Relaxed structures from a DFT study of these cases:
- interstitial Cl in Al3Li (Pm-3m)
- off-center Cl on Li's site in Al3Li (Pm-3m)
- Cl on Al's site in Al3Li (Pm-3m)

They can include metastable forms and reference structures, such as a clean host or a free molecule. Learned potentials proposed many of the starting structures, and made any amorphous part.

A periodic cell (Al162ClLi54), relaxed in r2SCAN:
217
Lattice="12.0029 0 12.0029 0 12.0029 12.0029 -12.0029 0 12.0029" pbc="T T T"
Cl 0.568 0 2
Li -0.001 4.045 4.06
Li -0.079 0 4.169
Li 4.121 0 4.181
Al -2.02 0 6.013
Al 2.021 0 5.98
Al 6.046 0 6.044
Al 0.008 2.015 5.993
Al -2.002 4.002 6.002
Li -7.999 0 8.002
Li -3.991 0 7.99
Li 0.007 0 7.983
Li 4.003 0 8.002
Li 8.012 0 8.013
Al -1.993 2 7.999
Al 2.001 2 8.005
Li -3.993 4.001 7.994
Li 0.002 4 8.001
Li 4.005 4.005 8.011
Al -1.999 6.001 8.002
Al 2.001 6.001 8.002
Li 0.002 8.003 8.003
Al -9.982 0 10.024
Al -5.957 0 9.96
Al -1.993 0 10
Al 1.996 0 10
Al 5.987 0 9.996
Al 9.983 0 9.991
Al -3.983 2.003 9.989
Al 0.002 1.996 10
Al 3.992 1.999 10.004
Al 7.999 2.003 10.008
Al -1.995 3.994 9.997
Al 1.999 3.994 10.003
Al 6.001 3.998 9.998
Al 0.002 5.988 9.991
Al 4.004 5.99 9.992
Al -2.002 8.001 10.001
Al 0.008 9.987 10.011
Li -7.882 0 11.823
Li -0.001 7.958 11.943
Li -4.006 0 12.002
Li -0.004 0 12.006
Li 3.984 0 12.005
Li 7.936 0 11.967
Al -5.971 2.022 11.979
Al -2 1.996 12.003
Al 1.989 1.999 12.004
Al 5.97 2.005 11.999
Al 9.97 2.014 12.025
Li -3.987 3.997 11.991
Li -0.004 4.001 12.005
Li 3.99 3.995 12
Al -2.009 5.98 11.987
Al 2.003 5.987 11.996
Al -2.033 9.989 12.025
Al -9.179 0 14.003
Al -6.051 0 14.003
Al -2.009 0 14.003
Al 1.987 0 14.003
Al 5.987 0 14.003
Al 9.717 0 14.003
Al -4.004 1.993 14.003
Al -0.009 2.001 14.003
Al 3.979 2.003 14.003
Al 7.928 2.043 14.003
Al -7.906 2.179 14.003
Al -9.977 4.02 14.003
Al -5.951 4.042 14.003
Al -2.004 3.993 14.003
Al 1.987 3.999 14.003
Al 5.977 4.005 14.003
Al 9.892 4.09 14.003
Al -4.012 5.984 14.003
Al -0.008 6.027 14.003
Al 4.01 5.98 14.003
Al -2.111 7.913 14.003
Al 2.026 7.983 14.003
Al -0.125 9.639 14.003
Al 4.097 9.824 14.003
Li -4.006 0 16.005
Li -0.004 0 16.001
Li 3.984 0 16.002
Li 7.936 0 16.04
Al -5.971 2.022 16.028
Al -2 1.996 16.004
Al 1.989 1.999 16.003
Al 5.97 2.005 16.008
Al 9.97 2.014 15.982
Li -3.987 3.997 16.016
Li -0.004 4.001 16.001
Li 3.99 3.995 16.007
Li 7.981 4.008 16.023
Li -7.964 4.061 16.033
Al -5.994 6.012 16.017
Al -2.009 5.98 16.02
Al 2.003 5.987 16.011
Al 6.009 5.991 16.017
Al 9.994 6.023 16.02
Li 4.039 7.942 16.033
Li -4.022 7.994 16.023
Al -2.033 9.989 15.982
Al 6.032 9.981 16.028
Al -9.897 2.074 16.05
Li -0.001 7.958 16.063
Al 2.106 9.929 16.05
Al -1.993 0 18.007
Al 1.996 0 18.007
Al 5.987 0 18.011
Al -7.97 2.027 18.039
Al -3.983 2.003 18.017
Al 0.002 1.996 18.006
Al 3.992 1.999 18.003
Al 7.999 2.003 17.999
Al -9.987 4.018 18.02
Al -5.982 4.011 18.021
Al -1.995 3.994 18.01
Al 1.999 3.994 18.004
Al 6.001 3.998 18.009
Al -12.001 6.015 18.016
Al -7.999 6.013 18.015
Al -3.996 6.002 18.014
Al 0.002 5.988 18.016
Al 4.004 5.99 18.015
Al 8.007 6.001 18.014
Al -6.002 8.005 18.009
Al -2.002 8.001 18.005
Al 2.016 7.985 18.02
Al 6.021 7.991 18.021
Al -4.004 10 17.999
Al 0.008 9.987 17.996
Al 4.033 9.976 18.039
Al 8.02 10 18.017
Li 0.007 0 20.024
Al -5.99 2.005 20.017
Al -1.993 2 20.008
Al 2.001 2 20.002
Al 6.013 2.005 19.993
Li -3.993 4.001 20.013
Li 0.002 4 20.006
Li 4.005 4.005 19.995
Al -5.997 6.001 20.005
Al -1.999 6.001 20.005
Al 2.001 6.001 20.005
Al 6.006 6.001 20.005
Li -7.998 7.998 19.995
Li -3.993 8.002 19.997
Li 0.002 8.003 20.004
Li 4.005 7.998 20.014
Li 8.01 8.002 20.013
Al -10.002 10.003 20.002
Al -5.99 9.998 19.993
Al -1.993 10.003 20.002
Al 2.001 10.003 20.008
Al 6.013 9.998 20.017
Al 0.008 2.015 22.014
Al 4.033 2.027 21.97
Al -2.002 4.002 22.004
Al 2.016 4.018 21.99
Al 6.021 4.011 21.989
Al -3.996 6.001 21.996
Al 0.002 6.015 21.994
Al 4.004 6.013 21.994
Al 8.007 6.002 21.996
Al -9.987 7.985 21.99
Al -5.982 7.991 21.989
Al -1.995 8.009 22
Al 1.999 8.009 22.006
Al 6.001 8.005 22.001
Al -7.97 9.976 21.97
Al -3.983 10 21.992
Al 0.002 10.007 22.003
Al 3.992 10.004 22.007
Al 7.999 10 22.011
Li -0.079 0 23.838
Li -0.001 4.045 23.946
Al 2.106 2.074 23.959
Li -4.022 4.008 23.987
Li 4.039 4.061 23.977
Al -5.994 5.991 23.993
Al -2.009 6.023 23.99
Al 2.003 6.016 23.999
Al 6.009 6.012 23.993
Li -7.964 7.942 23.977
Li -3.987 8.005 23.994
Li -0.004 8.002 24.008
Li 3.99 8.007 24.003
Li 7.981 7.994 23.987
Al -9.897 9.929 23.959
Al -5.971 9.981 23.982
Al -2 10.007 24.006
Al 1.989 10.004 24.006
Al 5.97 9.998 24.002
Al -0.125 2.364 26.006
Al -4.012 6.018 26.006
Al -0.008 5.976 26.006
Al 4.01 6.023 26.006
Al -5.951 7.961 26.006
Al -2.004 8.01 26.006
Al 1.987 8.004 26.006
Al 5.977 7.998 26.006
Al -4.004 10.01 26.006
Al -0.009 10.002 26.006
Al 3.979 10 26.006
Al 7.928 9.96 26.006
Al 2.003 6.016 28.014
Li -3.987 8.005 28.019
Li -0.004 8.002 28.004
Li 3.99 8.007 28.01
Al -2 10.007 28.007
Al 1.989 10.004 28.006
Al 5.97 9.998 28.011
Al -1.995 8.009 30.013
Al 1.999 8.009 30.007
Al 0.002 10.007 30.009
Al 3.992 10.004 30.006
Al -1.993 10.003 32.011

A periodic cell (Al162ClLi54), relaxed in r2SCAN:
217
Lattice="12.0029 0 12.0029 0 12.0029 12.0029 -12.0029 0 12.0029" pbc="T T T"
Al -0.237 1.696 2.305
Al 2.007 1.994 4.03
Li -0.018 4.019 4.052
Al 2.002 0 6.014
Al 6 0.002 6
Al -4.025 1.996 6.025
Al -0.008 1.997 6.013
Al 4.001 1.999 6.014
Al -2.013 4.009 6.021
Al 2.004 4.009 6.013
Al -0.008 6.014 6.021
Li 3.998 0.003 8.001
Al -5.977 1.996 7.978
Al -2 2 8.015
Al 1.999 2.002 8.013
Al 6.001 1.998 8.006
Li -3.998 4.008 8.005
Li 0 4.001 8.012
Li 4.003 4.002 8.01
Al -2.003 6.004 8.007
Al 2.001 6.001 8.015
Li -0.007 7.999 8.005
Al -1.996 0.002 10.007
Al 2 0.007 10.006
Al 5.993 0.001 10
Al -3.988 2 10.003
Al 0.002 2.002 10.006
Al 3.994 2.001 10.006
Al 7.987 1.989 10.003
Al -5.982 4.009 9.99
Al -1.995 4 10.007
Al 1.999 3.998 10.006
Al 5.999 3.997 10.005
Al -3.996 6.004 10
Al 0.001 5.996 10.007
Al 3.999 5.997 10.007
Al -2.003 7.997 10
Al 2.001 7.989 10.003
Al -0.008 9.983 9.99
Al -9.698 1.696 11.766
Li 0.001 0.007 12.004
Li 3.995 0.006 12.003
Al -5.99 1.997 11.995
Al -1.997 2.002 12.005
Al 1.999 2.002 12.004
Al 5.988 2 12.005
Al 9.948 1.971 12.003
Li -7.951 4.019 11.985
Li -3.991 4.001 12.003
Li 0.004 3.997 12.007
Li 3.994 4 12.004
Li 7.996 4.002 12.002
Al -5.982 6.014 11.995
Al -1.995 5.996 12.004
Al 1.999 5.998 12.005
Al 5.999 5.998 12.007
Li -3.998 7.999 11.996
Li 0 7.992 12.003
Li 4.003 7.994 12.002
Al -2.013 9.983 11.995
Al 2.004 9.991 11.995
Li -0.018 11.952 11.985
Al -5.989 0 14.005
Al -1.997 0.007 14.003
Al 1.999 0.012 14.002
Al 5.988 0.001 14.004
Al -7.973 1.994 14.01
Al -3.989 2.002 14.002
Al 0.001 2.002 14.002
Al 3.989 2.001 14.002
Al 7.97 1.992 14.012
Al -5.99 4.009 14.007
Al -1.997 3.998 14.002
Al 1.999 4 14.002
Al 5.988 3.999 14.004
Al 9.948 4.001 14.033
Al -3.988 6.001 14.004
Al 0.002 5.998 14.002
Al 3.994 5.998 14.003
Al 7.987 6.001 14.015
Al -5.977 8.026 14.008
Al -2 7.989 14.004
Al 1.999 7.99 14.002
Al 6.001 7.997 14.006
Al -4.025 9.978 14.008
Al -0.008 9.991 14.007
Al 4.001 9.99 14.005
Al 2.007 11.974 14.01
Al -9.698 4.238 14.307
Li -4.002 0.003 16.001
Li 0 0.006 15.997
Li 3.998 0.003 16.001
Al -5.989 1.999 16.004
Al -1.997 2.001 15.997
Al 1.999 2.001 15.992
Al 5.988 2 16.003
Li -3.993 4.002 16.006
Li 0.001 4 15.997
Li 3.995 4.001 15.997
Li 7.969 4.011 16.016
Al -5.974 6.02 16.021
Al -1.996 5.997 16.002
Al 2 5.998 15.997
Al 5.993 6.004 16.003
Al 9.994 6.01 16.016
Li -7.982 8.035 16.024
Li -3.995 7.996 16.014
Li -0.001 7.994 16.006
Li 3.998 8.003 16.001
Li 7.997 8.007 16.009
Al -6.001 10.002 16.009
Al -2.019 9.975 16.021
Al 2.002 9.99 16.004
Al 6 10.004 16.002
Li -4.034 11.983 16.024
Li 4.008 11.996 16.011
Al 9.9 2.004 16.091
Li -7.887 4.02 16.119
Li -0.019 11.888 16.119
Al -2.003 0.001 17.996
Al 2.001 0.001 17.991
Al -3.996 1.998 18.004
Al 0.002 2 17.991
Al 4 2 17.991
Al -5.978 4.002 18.028
Al -1.997 3.997 18.002
Al 2.001 3.999 17.991
Al 5.998 4.007 18.001
Al -7.985 6.02 18.032
Al -3.994 6.004 18.005
Al 0.004 5.998 18.002
Al 4 6.004 17.996
Al 7.998 6.008 18.008
Al -9.998 8.026 18.028
Al -5.991 8.007 18.015
Al -2.003 7.995 18.005
Al 2.003 7.997 18.004
Al 5.997 8.004 18
Al 9.996 8.006 18.008
Al -7.997 10.002 18.005
Al -4.006 9.992 18.015
Al -0.001 9.979 18.028
Al 3.999 10.004 18.003
Al -6.001 11.998 18.005
Al -2.019 11.986 18.032
Al -2 1.989 19.99
Al 2.009 1.992 19.973
Li -4.016 3.998 19.99
Li -0.001 4.002 19.999
Li 4.013 4.011 19.972
Al -6.001 6.004 20.012
Al -2.01 6.011 19.987
Al 2.012 6.001 19.99
Al 6.005 6.008 20.001
Li -7.992 7.996 20.011
Li -4.002 8.003 20.003
Li 0.003 8.017 19.99
Li 4.006 8.007 20
Li 8 8.004 20.002
Al -9.998 9.978 19.981
Al -5.991 9.992 20
Al -2.003 10.002 20.012
Al 2.003 10.003 20.009
Al 5.997 10.007 20.003
Al 9.996 9.999 20.001
Li -7.982 11.983 19.972
Li -3.995 11.993 20.011
Li -0.001 12.001 20.013
Li 7.997 11.998 20
Al 4.089 2.004 21.903
Al -2.076 4 21.93
Al 0 6.077 21.93
Al 0 1.971 21.951
Al 2.03 4.001 21.951
Al -4.019 6.011 21.995
Al 4.013 6.01 21.996
Al -6.001 7.995 22.003
Al -2.01 8.02 21.995
Al 2.012 8.017 22.006
Al 6.005 8.006 21.999
Al -7.985 9.975 21.987
Al -3.994 10.002 22.003
Al 0.004 10.005 22.008
Al 4 10.011 22.003
Al 7.998 9.999 21.999
Al -5.974 11.986 21.987
Al 9.994 11.991 21.996
Li -0.295 4.295 23.711
Al -2.076 6.077 24.006
Al 2.03 6.056 24.006
Li -4.016 8.017 24.009
Li -0.001 8.008 24.005
Li 4.013 8.035 23.996
Al -5.978 9.979 24.005
Al -1.997 10.005 24.01
Al 2.001 10.016 24.008
Al 5.998 10.006 24
Li -7.887 11.888 23.987
Li -3.993 12.001 24.005
Li 7.969 11.991 23.996
Cl 0.914 3.087 24.92
Al 0 6.056 26.036
Al 4.089 6.104 26.003
Al -2 8.017 26.018
Al 2.009 8.034 26.015
Al -3.996 10.003 26.009
Al 0.002 10.016 26.007
Al 4 10.016 26.007
Al 9.9 11.915 26.003
Li -0.01 8.035 28.019
Al -2.003 10.011 28.006
Al 2.001 10.016 28.006
Al 1.997 6.104 28.094
Al -4.003 10.007 30.003
Al -0.006 10.006 30.004
Li -0.01 11.991 31.975
Al 1.997 11.915 33.906

A periodic cell (Al162ClLi53), relaxed in r2SCAN:
216
Lattice="12.0029 0 12.0029 0 12.0029 12.0029 -12.0029 0 12.0029" pbc="T T T"
Al 1.971 1.971 3.978
Al -0.009 2 6.004
Al 3.994 1.992 5.997
Al 1.992 3.994 5.997
Al -0.001 6.022 6.022
Al -2.001 2.003 8.01
Al 1.995 1.995 8.001
Al 5.999 2 8.002
Li -3.992 4.016 8.011
Li -0.003 4.004 8.006
Li 3.995 3.995 7.992
Al -1.994 6.017 8.017
Al 2 5.999 8.002
Al -1.998 0.001 10.005
Al 1.998 0 10.002
Al 6.006 0.006 10.01
Al -3.993 2.003 10.002
Al 0 1.998 10.002
Al 3.994 1.998 9.998
Al 7.989 2.012 10.001
Al -1.995 4.005 10.008
Al 1.998 3.994 9.998
Al 5.992 3.999 9.996
Al -3.985 6.017 10.009
Al 0.006 6.006 10.01
Al 3.999 5.992 9.996
Al -1.976 8.028 10.027
Al 2.012 7.989 10.001
Li 0.001 0.001 12.004
Li 3.997 -0.001 12.002
Li 8.011 0.011 12.014
Al -5.999 2 11.994
Al -2.001 1.998 12.003
Al 1.996 1.996 11.998
Al 5.991 2.003 12.005
Al 9.925 2.057 11.996
Li -3.997 4.004 12
Li -0.001 3.997 12.002
Li 3.993 3.993 11.998
Li 7.964 4.022 11.998
Al -5.981 6.022 12.002
Al -1.993 6.006 12.009
Al 2.003 5.991 12.005
Al 5.998 5.998 11.999
Li -3.979 8.024 12.01
Li 0.011 8.011 12.014
Li 4.022 7.964 11.998
Al 2.057 9.925 11.996
Al -1.957 10.046 12.04
Cl -11.389 0.614 12.617
Al -2.001 0 14.001
Al 5.991 0.002 14.006
Al -8.025 1.971 13.974
Al -4.002 1.995 13.998
Al -0.005 1.996 13.999
Al 3.986 1.997 14
Al 7.967 2.016 14.019
Al -6.006 3.994 13.995
Al -2.005 3.994 14.001
Al 1.997 3.986 14
Al 5.984 4.003 14.008
Al 9.936 4.053 14.009
Al -4.001 5.999 14.003
Al 0.002 5.991 14.006
Al 4.003 5.984 14.008
Al 7.986 6.017 14.012
Al -2.002 7.989 14.015
Al 2.016 7.967 14.019
Al 6.017 7.986 14.012
Al 4.053 9.936 14.009
Al -4.014 10.001 14.015
Al -0.007 9.925 14.06
Al 11.829 2.182 14.185
Al 2.182 11.829 14.185
Li -0.001 -0.001 15.999
Al -6.006 1.992 15.997
Al -2.005 1.998 15.997
Al 1.997 1.997 15.989
Al 5.984 2.005 16.006
Li -8.031 3.972 15.975
Li -4.011 3.995 15.998
Li -0.005 3.993 15.996
Li 3.997 3.997 16
Li 7.977 4.02 16.023
Al -6.015 5.988 15.997
Al -2.007 5.992 16.002
Al 2.005 5.984 16.006
Al 6.005 6.005 16.014
Al 9.986 6.027 16.022
Li -8.008 7.992 15.998
Li -4.014 7.989 16.011
Li -0.005 7.964 16.025
Li 4.02 7.977 16.023
Al -2.017 9.986 16.028
Al 6.027 9.986 16.022
Li -0.024 11.979 16.043
Al 9.936 2.006 16.056
Li 11.97 4.073 16.076
Al 2.006 9.936 16.056
Li 4.073 11.97 16.076
Al -1.993 0.006 18.008
Al 2.003 0.002 17.994
Al -4.001 2 18.002
Al 0.002 2.003 17.994
Al 4.003 2.005 17.987
Al 7.986 2.01 18.02
Al -6.015 3.994 17.991
Al -2.007 3.999 17.995
Al 2.005 4.003 17.987
Al 6.005 4.011 18.008
Al 9.986 4.019 18.03
Al -8.009 5.988 17.991
Al -4.007 5.994 17.997
Al -0.004 5.998 18.001
Al 4.011 6.005 18.008
Al 8.004 6.02 18.023
Al -6.009 7.996 17.997
Al -2.01 7.995 18.009
Al 2.01 7.986 18.02
Al 6.02 8.004 18.023
Al -4.008 9.993 18.009
Al -0.005 9.989 18.017
Al 4.019 9.986 18.03
Al -6.005 11.999 18.001
Al -2.014 11.998 18.017
Al 2 11.994 18.007
Al 6.022 12.002 18.024
Li -3.979 0.008 20.027
Li 0.011 0.011 20.014
Al -2.002 2.012 19.992
Al 2.016 2.016 19.969
Al 6.017 2.01 19.989
Li -4.014 4.008 19.992
Li -0.005 4.022 19.967
Li 4.02 4.02 19.98
Al -6.009 5.994 19.999
Al -2.01 6.006 19.998
Al 2.01 6.017 19.989
Al 6.02 6.02 20.007
Li -11.995 8.024 20.027
Li -7.994 7.989 19.992
Li -4.002 8 20.003
Li -0.002 8.003 20.005
Li 4.016 8.011 20.014
Li 8.023 8.023 20.026
Al -9.991 10.001 19.992
Al -5.997 9.993 19.998
Al -2.002 10.001 20.01
Al 2.003 10.002 20.013
Al 6.017 10.009 20.02
Li -4 12.001 20.005
Li -0.002 12.001 20.009
Li 4.004 12 20.009
Al 4.053 2.006 21.939
Al -0.007 2.057 21.928
Al 2.006 4.053 21.939
Al -1.957 0.037 22.049
Al -2.017 4.025 21.989
Al 6.027 4.019 21.989
Al -4.008 6.006 21.996
Al -0.005 6.014 21.992
Al 4.019 6.027 21.989
Al -5.997 7.995 21.996
Al -2.002 8.007 22.004
Al 2.003 8.01 22.005
Al 6.017 8.017 22.012
Al -11.966 10.046 22.049
Al -7.978 9.986 21.989
Al -3.996 10.001 22.004
Al 0.001 10.005 22.008
Al 4.005 10.008 22.011
Al 8.028 10.027 22.03
Al -5.988 11.998 21.992
Al 2.182 2.182 23.832
Li -0.024 4.041 23.982
Li 4.073 4.073 23.973
Al -2.014 6.014 24
Al 2 6.004 23.997
Li -4 8.003 24.004
Li -0.002 8.006 24.004
Li 4.004 8.006 24.003
Al -5.988 9.989 24
Al -1.998 10.005 24.007
Al 1.998 10.002 24.006
Al 6.006 10.01 24.012
Li -7.962 11.979 23.982
Li -3.997 12.001 24.004
Al 1.971 3.978 25.977
Al -0.009 6.004 26.006
Al 3.994 5.997 25.998
Al -2.001 8.01 26.009
Al 1.995 8.001 26.001
Al 5.999 8.002 26.006
Al -3.993 10.002 26.009
Al 0 10.002 26.004
Al 3.994 9.998 26.003
Al -5.999 11.994 26.006
Al 1.996 11.998 26.002
Al 9.925 11.996 26.063
Al 1.992 5.997 28
Li -3.992 8.011 28.022
Li -0.003 8.006 28.01
Al -1.995 10.008 28.011
Al 1.998 9.998 28
Al 5.992 9.996 28.005
Li -3.997 12 28.01
Li 3.993 11.998 27.999
Li 7.964 11.998 28.028
Al -1.994 8.017 30.023
Al 2 8.002 30.005
Al -3.985 10.009 30.023
Al 0.006 10.01 30.011
Al 3.999 9.996 29.998
Al -1.976 10.027 32.034
Li 4.022 11.998 31.97
Al 2.057 11.996 33.931

A periodic cell (Al161ClLi54), relaxed in r2SCAN:
216
Lattice="12.0029 0 12.0029 0 12.0029 12.0029 -12.0029 0 12.0029" pbc="T T T"
Al -0.101 1.955 2.159
Al -2.033 1.992 4.036
Al 2 0.001 6.007
Al -4.001 1.999 6.001
Al -0.003 2.003 6.006
Al 4.004 2.003 6.006
Al -2.008 4.004 6.015
Li 0 0.001 8.004
Li 4.001 0.001 8.004
Al -5.969 1.992 7.967
Al -1.998 2.001 8.005
Al 2 2.003 8.004
Al 5.999 2.001 8.005
Li -3.994 4.003 8.002
Li 0.001 4.001 8.005
Li 4 4.001 8.005
Al -2.002 6.003 8.01
Al 2 6 8.007
Li 0 7.997 8.005
Al -2 0.003 10.005
Al 2 0.005 10.002
Al 6.001 0.003 10.005
Al -4.002 1.999 10.007
Al 0 2.003 10.004
Al 4.001 2.003 10.004
Al 8.003 1.999 10.007
Al -2.001 3.999 10.008
Al 2 4.003 10.005
Al 6.002 3.999 10.008
Al -4 5.999 10.007
Al 0.002 6.001 10.007
Al 3.999 6.001 10.007
Al -1.999 7.998 10.005
Al 2 8.005 10.007
Li -11.976 0.029 12.003
Li -8.029 0.029 12.003
Li -4.004 0.003 12.003
Li 0.001 0.006 12.003
Li 4 0.006 12.003
Li 8.005 0.003 12.003
Al -6.037 1.986 12.003
Al -1.999 2 12.003
Al 2 2.001 12.003
Al 6 2 12.003
Li -8.01 3.984 12.003
Li -4.011 3.992 12.003
Li 0.002 4 12.003
Li 3.999 4 12.003
Li 8.012 3.992 12.003
Al -6.006 5.995 12.003
Al -1.997 5.998 12.003
Al 2 6.001 12.003
Al 5.998 5.998 12.003
Li -4.002 8 12.003
Li 0.009 8.011 12.003
Li 3.992 8.011 12.003
Al -1.993 10.009 12.003
Al -2 0.003 14
Al 2 0.005 14.004
Al 6.001 0.003 14
Al -4.002 1.999 13.999
Al 0 2.003 14.002
Al 4.001 2.003 14.002
Al 8.003 1.999 13.999
Al -6.005 4.002 14.009
Al -2.001 3.999 13.998
Al 2 4.003 14.001
Al 6.002 3.999 13.998
Al 10.006 4.002 14.009
Al -4 5.999 13.999
Al 0.002 6.001 13.999
Al 3.999 6.001 13.999
Al 8.001 5.999 13.999
Al -1.999 7.998 14
Al 2 8.005 13.999
Al 6 7.998 14
Al -4.005 9.999 14.003
Al -0.01 9.996 14.013
Al 4.011 9.996 14.013
Al -2.02 11.975 14.018
Al 2 11.957 14.112
Al -7.901 1.955 14.162
Al -10.002 4.105 14.166
Li 0 0.001 16.002
Li 4.001 0.001 16.002
Al -10.002 2.014 15.982
Al -5.969 1.992 16.039
Al -1.998 2.001 16.001
Al 2 2.003 16.002
Al 5.999 2.001 16.001
Li -7.98 4.02 16.033
Li -3.994 4.003 16.004
Li 0.001 4.001 16.001
Li 4 4.001 16.001
Li 7.995 4.003 16.004
Li 11.981 4.02 16.033
Al -5.999 6.003 16.006
Al -2.002 6.003 15.996
Al 2 6 15.998
Al 6.003 6.003 15.996
Al 10 6.003 16.006
Li -7.991 8.011 16.007
Li -4.005 7.997 15.999
Li 0 7.997 16.001
Li 4.001 7.997 16.001
Al -5.999 9.999 15.998
Al -2.011 9.989 16.015
Al 2 9.994 16.013
Al 6.012 9.989 16.015
Li -4.015 11.995 16.008
Al -10.002 6.053 16.06
Li -0.023 11.968 16.056
Li 4.024 11.968 16.056
Al 2 0.001 17.998
Al -4.001 1.999 18.004
Al -0.003 2.003 18
Al 4.004 2.003 18
Al -10.002 4.009 18.007
Al -5.994 4.004 18.018
Al -2.008 4.004 17.991
Al 2 4.009 18.002
Al 6.009 4.004 17.991
Al -7.993 6.013 18.022
Al -4.001 6.003 18.004
Al -0.009 6.013 17.987
Al 4.01 6.013 17.987
Al 8.002 6.003 18.004
Al 11.994 6.013 18.022
Al -10.002 8.005 18.012
Al -5.996 8.001 18.007
Al -2.006 8.001 18.002
Al 2 8.005 17.997
Al 6.007 8.001 18.002
Al 9.997 8.001 18.007
Al -4.001 9.994 18.004
Al 0 9.994 18.016
Al 4 9.994 18.016
Al 8.002 9.994 18.004
Al -5.991 11.996 17.989
Al -2.011 11.996 18.02
Al 6.012 11.996 18.02
Al 2 6.053 19.949
Al -2.033 1.992 19.97
Al 2 2.014 20.027
Li -4.008 4.003 20.005
Li -0.022 4.02 19.976
Li 4.023 4.02 19.976
Al -6 6.003 20.013
Al -2.003 6.003 20.003
Al 6.004 6.003 20.003
Li -8.002 7.997 20.008
Li -3.997 7.997 20.01
Li -0.011 8.011 20.001
Li 4.012 8.011 20.001
Li 7.998 7.997 20.01
Al -10.002 9.994 19.996
Al -5.991 9.989 19.993
Al -2.003 9.999 20.011
Al 2 10.005 20.008
Al 6.004 9.999 20.011
Al 9.992 9.989 19.993
Li -7.979 11.968 19.953
Li -3.987 11.995 20.001
Li 7.988 11.995 20.001
Al -0.101 1.955 21.846
Al 4.102 1.955 21.846
Al 2 4.105 21.842
Al -1.997 4.002 22
Al 5.998 4.002 22
Al -4.002 5.999 22.01
Al 0.004 6.004 22.008
Al 3.997 6.004 22.008
Al -6.002 7.998 22.008
Al -1.999 8.001 22.008
Al 2 8.024 22.005
Al 6 8.001 22.008
Al -7.992 9.996 21.996
Al -3.997 9.999 22.006
Al 0.001 10.01 22.008
Al 4 10.01 22.008
Al 7.998 9.999 22.006
Al 11.993 9.996 21.996
Al -5.982 11.975 21.991
Al 9.983 11.975 21.991
Al -1.965 1.986 24.006
Cl 2 2.623 24.006
Li 0.008 3.984 24.006
Al -1.996 5.995 24.006
Al 2 6.071 24.006
Li -4 8 24.006
Li -0.007 8.021 24.006
Li 4.008 8.021 24.006
Al -6.009 10.009 24.006
Al -2.001 10.008 24.006
Al 2 10.014 24.006
Al 6.002 10.008 24.006
Al -10.002 10.06 24.006
Al 0.004 6.004 26.004
Al 3.997 6.004 26.004
Al -1.999 8.001 26.004
Al 2 8.024 26.007
Al 6 8.001 26.004
Al -3.997 9.999 26.006
Al 0.001 10.01 26.004
Al 4 10.01 26.004
Al -5.982 11.975 26.021
Li -3.997 7.997 28.002
Li -0.011 8.011 28.01
Al -2.003 9.999 28.001
Al 2 10.005 28.004
Li -3.987 11.995 28.011
Al 0 9.994 29.996
Al 4 9.994 29.996
Al -2.011 11.996 29.992
Li -0.023 11.968 31.956
Al 2 11.957 33.9
